Relaxed structures: Im-3m V(100) on I4/m Ta4N5(001)

5 cells of V(100) on 1 of Ta4N5(001), with [012] along [100]; the film is strained by +2.8% and +2.8% in the plane and −2.6% along its normal. The learned potential PET-MAD placed the film on the substrate, for up to three pairs of terminations. DFT then relaxed up to 6 Å on each side of the interface, with the rest of the substrate held and the rest of the film rigid, and the same atoms of each slab alone.

The interface (N30Ta24V40), relaxed in r2SCAN+rVV10:
94
Lattice="6.8486 0 0 0 6.8486 0 0 0 35.84" pbc="T T F"
N 3.422 3.42 6.611
N 4.691 0.669 6.711
N 0.678 2.151 6.713
N 6.179 4.687 6.71
N 2.156 6.17 6.715
Ta 2.643 1.387 6.947
Ta 5.462 2.636 6.947
Ta 4.207 5.455 6.949
Ta 1.387 4.203 6.95
Ta 4.912 0.678 8.915
N 2.786 1.375 8.926
Ta 0.676 1.928 8.913
N 5.468 2.788 8.925
N 1.373 4.057 8.927
Ta 6.168 4.912 8.91
N 4.059 5.471 8.925
Ta 1.932 6.165 8.913
N 6.847 6.844 8.979
N 4.722 0.633 11.063
Ta 2.693 1.48 11.053
N 0.635 2.13 11.063
Ta 5.362 2.692 11.053
N 3.424 3.42 11.079
Ta 1.485 4.155 11.056
N 6.209 4.72 11.062
Ta 4.15 5.36 11.053
N 2.124 6.216 11.063
Ta 4.903 0.723 13.227
N 2.792 1.319 13.169
Ta 0.724 1.942 13.227
N 5.529 2.791 13.168
N 1.32 4.056 13.168
Ta 6.123 4.903 13.227
N 4.056 5.526 13.168
Ta 1.945 6.124 13.227
N 6.848 6.848 13.197
Ta 2.707 1.468 15.322
N 0.635 2.107 15.349
Ta 5.378 2.709 15.322
N 3.423 3.424 15.317
Ta 1.468 4.139 15.322
Ta 4.139 5.38 15.322
N 4.739 0.637 15.35
N 6.211 4.741 15.35
N 2.107 6.211 15.351
N 6.847 0.001 17.399
N 2.759 1.341 17.414
N 5.507 2.76 17.414
N 1.34 4.088 17.413
N 4.087 5.508 17.414
Ta 4.862 0.703 17.533
Ta 0.702 1.986 17.533
Ta 6.144 4.863 17.533
Ta 1.984 6.146 17.533
V 2.777 1.434 19.352
V 5.415 2.778 19.352
V 1.432 4.071 19.352
V 4.07 5.417 19.353
V 0 0.001 19.451
V 4.782 0.697 20.632
V 0.702 2.07 20.632
V 6.156 4.777 20.633
V 2.074 6.151 20.633
V 3.428 3.425 20.833
V 2.751 1.339 22.128
V 5.523 2.728 22.128
V 1.362 4.112 22.128
V 4.134 5.5 22.127
V 0.017 6.844 22.109
V 4.826 0.673 23.531
V 0.724 2.046 23.53
V 6.2 4.773 23.53
V 2.099 6.15 23.53
V 3.463 3.41 23.588
V 2.792 1.348 24.923
V 5.532 2.718 24.923
V 1.422 4.088 24.923
V 4.162 5.457 24.923
V 0.053 6.827 24.923
V 4.846 0.664 26.408
V 0.737 2.034 26.408
V 3.476 3.404 26.408
V 6.215 4.773 26.408
V 2.106 6.143 26.408
V 2.79 1.349 27.875
V 5.529 2.719 27.875
V 1.42 4.089 27.875
V 4.16 5.458 27.875
V 0.051 6.828 27.875
V 4.845 0.662 29.139
V 0.736 2.032 29.139
V 3.475 3.402 29.139
V 6.215 4.772 29.139
V 2.105 6.141 29.139

The strained slab of Im-3m V(100) alone (V40), relaxed in r2SCAN+rVV10:
40
Lattice="6.8486 0 0 0 6.8486 0 0 0 23.04" pbc="T T F"
V 2.769 1.359 6.705
V 5.508 2.728 6.705
V 1.399 4.098 6.705
V 4.138 5.468 6.705
V 0.029 6.837 6.705
V 4.824 0.675 7.933
V 0.715 2.044 7.933
V 3.454 3.414 7.933
V 6.193 4.784 7.933
V 2.084 6.154 7.933
V 2.77 1.36 9.396
V 5.51 2.73 9.396
V 1.401 4.099 9.396
V 4.14 5.469 9.396
V 0.031 6.839 9.396
V 4.827 0.675 10.847
V 0.718 2.045 10.847
V 3.458 3.414 10.847
V 6.197 4.784 10.847
V 2.088 6.154 10.847
V 2.775 1.36 12.218
V 5.514 2.73 12.218
V 1.405 4.1 12.218
V 4.145 5.469 12.218
V 0.035 6.839 12.218
V 4.829 0.676 13.704
V 0.719 2.046 13.704
V 3.459 3.416 13.704
V 6.198 4.785 13.704
V 2.089 6.155 13.704
V 2.773 1.361 15.17
V 5.512 2.731 15.17
V 1.403 4.101 15.17
V 4.143 5.47 15.17
V 0.033 6.84 15.17
V 4.828 0.674 16.434
V 0.719 2.044 16.434
V 3.458 3.414 16.434
V 6.197 4.784 16.434
V 2.088 6.153 16.434
